Relaxed surfaces of Mg2TiGeO6 (R3)

Miller indices refer to the conventional cell with roughly a = 5.0 Å, c = 13.8 Å. A slab's termination, or an adsorbate's site, needn't be the most stable one. Unless it was free, the lattice is the bulk crystal's, which may come from another functional.

A (0001) slab (3 Ge, 6 Mg, 18 O and 3 Ti atoms), relaxed in r2SCAN with the first 10 atoms held:
30
Lattice="5.0081 0 0 -2.5041 4.3372 0 0 0 27.8272" pbc="T T F"
Mg 0 2.891 11.94
O 1.494 0.063 12.875
O 4.207 1.263 12.875
O 1.811 3.012 12.875
Ti 2.504 1.446 13.662
Ge 0 0 14.178
O 3.385 0.178 15.037
O 0.966 1.317 15.037
O 3.161 2.842 15.037
Mg 0 2.891 15.887
Mg 0 0 7.995
O 1.866 0.084 8.253
O 4.002 1.574 8.253
O 1.644 2.679 8.253
Ti 0 2.891 9.102
Ge 2.504 1.446 9.479
O 0.877 1.576 10.401
O -1.578 2.789 10.401
O 0.7 4.309 10.401
Mg 0 0 11.365
Mg 2.504 1.446 16.551
O -0.701 1.545 17.471
O 1.516 2.957 17.471
O -0.815 4.172 17.471
Ti 0 0 18.444
Ge 0 2.891 18.684
O 0.636 1.45 19.626
O -1.567 3.062 19.626
O 0.931 4.163 19.626
Mg 2.504 1.446 19.965

A (10-14) slab (4 Ge, 8 Mg, 24 O and 4 Ti atoms), relaxed in r2SCAN with the first 18 atoms held:
40
Lattice="5.0081 0 0 0 7.3829 0 0 0 25.2618" pbc="T T F"
O 4.315 6.92 10.686
O 0.881 3.1 10.754
Ti 0 1.253 11.043
Mg 0 4.901 11.098
Ge 2.504 2.706 11.538
Mg 2.504 6.432 11.494
O 1.703 0.907 11.773
O 3.161 4.411 11.794
O 3.998 1.847 12.519
O 0.966 5.606 12.743
O 1.811 2.934 13.382
O 3.385 6.498 13.45
Ti 2.504 4.65 13.739
Mg 2.504 0.915 13.794
Mg 0 2.447 14.19
Ge 0 6.103 14.234
O 0.657 0.425 14.49
O 4.207 4.304 14.469
O 0.959 6.186 7.425
O 1.904 3.477 8.036
O 3.3 7.142 8.078
Ti 2.298 5.289 8.334
Mg 2.411 1.485 8.492
Ge 4.878 6.681 8.756
Mg 0.107 3.157 8.874
O 0.559 1.054 9.048
O 4.173 4.912 9
O 1.501 5.755 9.917
O 3.479 2.22 10.057
O 3.496 1.75 15.344
O 1.477 5.177 15.264
O 4.276 6.301 16.054
Mg 4.963 4.317 16.374
O 0.979 2.486 16.462
Ti 0.03 0.618 16.607
Ge 2.736 2.363 16.835
Mg 2.555 5.875 16.813
O 3.217 4.003 17.257
O 1.333 7.226 17.442
O 3.715 1.241 17.805

A (10-17) slab (6 Ge, 12 Mg, 36 O and 6 Ti atoms), relaxed in r2SCAN with the first 24 atoms held:
60
Lattice="5.0081 0 0 -2.5041 11.1122 0 0 0 26.1439" pbc="T T F"
O 1.703 0.674 11.133
Mg 2.504 8.335 11.299
Mg 0 9.916 11.312
O 3.385 6.504 11.403
O 3.998 1.767 11.628
Ti 2.504 4.782 12.132
O 0.657 8.028 12.094
O 1.811 3.031 12.202
Ge 0 6.312 12.259
O -1.538 9.418 12.724
O -0.801 4.624 12.924
Mg 2.504 1.172 13.091
Mg 0 2.754 13.103
O 0.881 10.454 13.194
O 1.494 5.717 13.42
O 0.657 0.866 13.885
Ti 0 8.732 13.923
O -0.693 6.981 13.993
Ge 2.504 10.262 14.051
O 3.47 2.256 14.516
O 1.703 8.574 14.715
Mg 0 5.122 14.882
Mg 2.504 6.704 14.895
O 0.881 3.292 14.986
O -1.45 8.52 7.441
O 0.935 9.549 7.801
Mg 2.547 0.089 8.156
Ti -0.11 7.921 8.523
O -1.841 11.08 8.505
O -0.511 6.097 8.671
Ge 2.501 9.355 8.657
O 3.42 1.515 9.138
O 1.744 7.738 9.33
O 0.906 2.599 9.633
Mg -0.02 4.352 9.634
Mg 2.696 6.042 9.57
O -0.959 8.83 9.92
Ti -0.002 0.867 10.153
O 3.122 4.096 10.253
O 1.801 10.19 10.406
Ge 2.5 2.329 10.497
O 0.991 5.459 10.961
O -1.045 9.676 15.215
Ti 0.012 1.595 15.69
O 3.221 4.829 15.768
Ge 2.515 3.096 15.943
O 1.854 10.913 15.916
O 0.941 6.276 16.242
O 1.678 1.395 16.507
Mg 0.004 10.698 16.531
Mg 2.307 9.014 16.578
O -1.646 7.378 16.799
O 4.024 2.508 16.998
Ge 0.031 7.18 17.546
O 0.501 8.93 17.468
O 1.798 3.919 17.614
Ti 2.441 5.706 17.608
Mg -0.09 3.935 17.902
O -0.874 5.632 18.372
O 1.392 6.682 18.694

A (01-12) slab (3 Ge, 6 Mg, 18 O and 3 Ti atoms), relaxed in r2SCAN with the first 10 atoms held:
30
Lattice="5.0081 0 0 0 5.4245 0 0 0 24.4132" pbc="T T F"
O 3.161 1.301 11.02
O 4.207 4.054 11.204
Mg 0 2.047 11.431
Ti 2.504 4.818 11.468
O 1.494 3.415 12.219
O 0.966 0.488 12.311
Mg 2.504 1.819 12.997
Ge 0 4.483 12.966
O 3.385 5.306 13.274
O 4.315 2.675 13.394
O 0.652 3.527 7.399
O 1.625 0.867 7.51
Mg 2.384 4.409 7.827
Ti 0.185 1.879 7.917
O 3.952 0.324 8.451
O 3.432 2.819 8.569
Ge 2.574 1.339 9.259
Mg 4.945 4.238 9.314
O 0.903 2.153 9.646
O 1.796 4.979 9.729
O 0.653 4.426 14.68
O 1.687 1.738 14.787
Ti 4.99 2.527 15.183
Mg 2.552 5.111 15.16
O 4.043 1.064 15.907
O 3.47 3.53 16.109
Ge 2.382 2.077 16.475
Mg 0.172 4.963 16.68
O 0.922 3.079 16.857
O 1.86 0.498 17.083
